Relaxed structures: Hg0.6875Zn0.3125Te/MgSe on Zn0.86Cd0.14Te(001)

Each layer is strained to the substrate's lattice, and an alloy is one quasirandom cell.

Bulk Hg0.6875Zn0.3125Te, strained in its (001) plane (11 Hg, 16 Te and 5 Zn atoms), relaxed in r2SCAN+rVV10:
32
Lattice="8.6946 0 0 0 8.6946 0 0 0 13.4319" pbc="T T T"
Hg 4.359 4.38 0.724
Hg 8.682 4.383 0.736
Zn 4.368 8.664 0.737
Hg 8.69 8.658 0.752
Te 2.295 8.689 2.369
Te 6.41 8.68 2.394
Te 2.175 4.344 2.465
Te 6.519 4.35 2.49
Hg 2.221 2.147 4.198
Hg 6.473 2.146 4.204
Hg 2.225 6.54 4.192
Hg 6.475 6.541 4.198
Te 8.693 2.159 5.911
Te 8.69 6.528 5.884
Te 4.348 2.282 6.046
Te 4.36 6.417 6.02
Hg 4.378 8.688 7.632
Zn 4.376 4.366 7.665
Hg 8.658 4.357 7.675
Hg 8.653 8.679 7.656
Te 2.285 4.457 9.262
Te 2.174 8.594 9.343
Te 6.402 4.346 9.372
Te 6.51 0.005 9.45
Hg 2.212 2.201 10.913
Zn 6.47 2.185 10.914
Zn 2.22 6.514 10.915
Zn 6.483 6.513 10.915
Te 0.008 6.508 12.35
Te 8.585 2.183 12.458
Te 4.348 6.62 12.482
Te 4.449 2.072 12.589

Bulk MgSe, strained in its (001) plane (MgSe), relaxed in r2SCAN+rVV10:
{"group": "C2", "cell": {"a": 5.603, "b": 6.148, "c": 4.159, "beta": 132.34}, "sites": [["Mg", "2b", 0, 0.125, 0.5], ["Se", "2a", 0, 0.8749, 0]]}

A superlattice of the two layers (18 Hg, 24 Mg, 24 Se, 24 Te and 6 Zn atoms), relaxed in r2SCAN:
96
Lattice="8.6946 0 0 0 8.6946 0 0 0 37.0302" pbc="T T T"
Zn 4.347 0.013 0.708
Hg 0.015 4.339 0.68
Hg 4.332 4.341 0.763
Hg 0.025 0.009 0.901
Te 2.34 0.003 2.435
Te 6.377 0.031 2.401
Te 6.544 4.319 2.443
Te 2.15 4.348 2.48
Hg 6.487 6.532 4.125
Hg 2.215 2.163 4.228
Hg 6.483 2.165 4.232
Hg 2.227 6.534 4.229
Te -0.001 2.169 5.934
Te 8.667 6.524 5.873
Te 4.397 6.409 6.002
Te 4.351 2.291 6.055
Hg 4.373 8.677 7.617
Zn 4.376 4.374 7.666
Hg 8.65 4.372 7.694
Hg 8.647 8.665 7.66
Te 2.288 4.462 9.256
Te 2.176 8.602 9.339
Te 6.5 0.005 9.446
Te 6.393 4.349 9.372
Hg 2.215 2.208 10.925
Zn 6.469 2.185 10.911
Zn 2.223 6.517 10.908
Zn 6.477 6.515 10.912
Te 0.006 6.489 12.329
Te 8.579 2.211 12.453
Te 4.347 6.615 12.481
Te 4.454 2.088 12.598
Hg 8.676 8.656 14.128
Hg 4.368 4.392 14.19
Hg 8.657 4.399 14.197
Zn 4.372 8.665 14.161
Te 2.27 8.686 15.75
Te 6.427 8.644 15.802
Te 2.165 4.346 15.905
Te 6.516 4.38 15.97
Hg 2.187 2.116 17.595
Hg 6.503 2.108 17.593
Hg 2.191 6.566 17.595
Hg 6.504 6.571 17.707
Te 8.694 2.141 19.348
Te 4.344 2.154 19.384
Te 0.03 6.548 19.388
Te 4.314 6.535 19.428
Mg 0.004 4.332 21.021
Mg 0.004 0.012 21.084
Mg 4.341 0.013 21.099
Mg 4.343 4.33 21.061
Se 6.529 4.34 22.439
Se 2.169 0.005 22.487
Se 6.523 0.002 22.473
Se 2.165 4.337 22.451
Mg 6.522 6.509 23.85
Mg 2.172 2.181 23.872
Mg 6.522 2.18 23.861
Mg 2.173 6.509 23.856
Se 4.35 2.172 25.244
Se 8.691 2.173 25.243
Se 4.349 6.516 25.234
Se 8.693 6.516 25.233
Mg 0 4.347 26.625
Mg 4.349 4.347 26.631
Mg 0 8.689 26.625
Mg 4.349 8.689 26.634
Se 2.171 4.345 28
Se 6.525 4.345 28.002
Se 2.169 8.691 28.013
Se 6.527 8.691 28.015
Mg 2.165 2.178 29.398
Mg 6.533 2.178 29.398
Mg 2.165 6.511 29.399
Mg 6.533 6.511 29.399
Se 0.001 2.192 30.796
Se 4.349 2.183 30.76
Se 0.001 6.497 30.794
Se 4.349 6.507 30.758
Mg 4.351 8.691 32.124
Mg 0.001 4.346 32.229
Mg 4.351 4.346 32.162
Mg 0 8.691 32.154
Se 2.187 8.689 33.501
Se 6.511 8.69 33.509
Se 6.494 4.349 33.591
Se 2.205 4.35 33.584
Mg 2.199 2.141 34.919
Mg 6.5 2.141 34.931
Mg 2.2 6.551 34.937
Mg 6.499 6.551 34.945
Se 0.008 2.124 36.232
Se 4.343 2.043 36.342
Se 0.005 6.571 36.25
Se 4.347 6.654 36.362
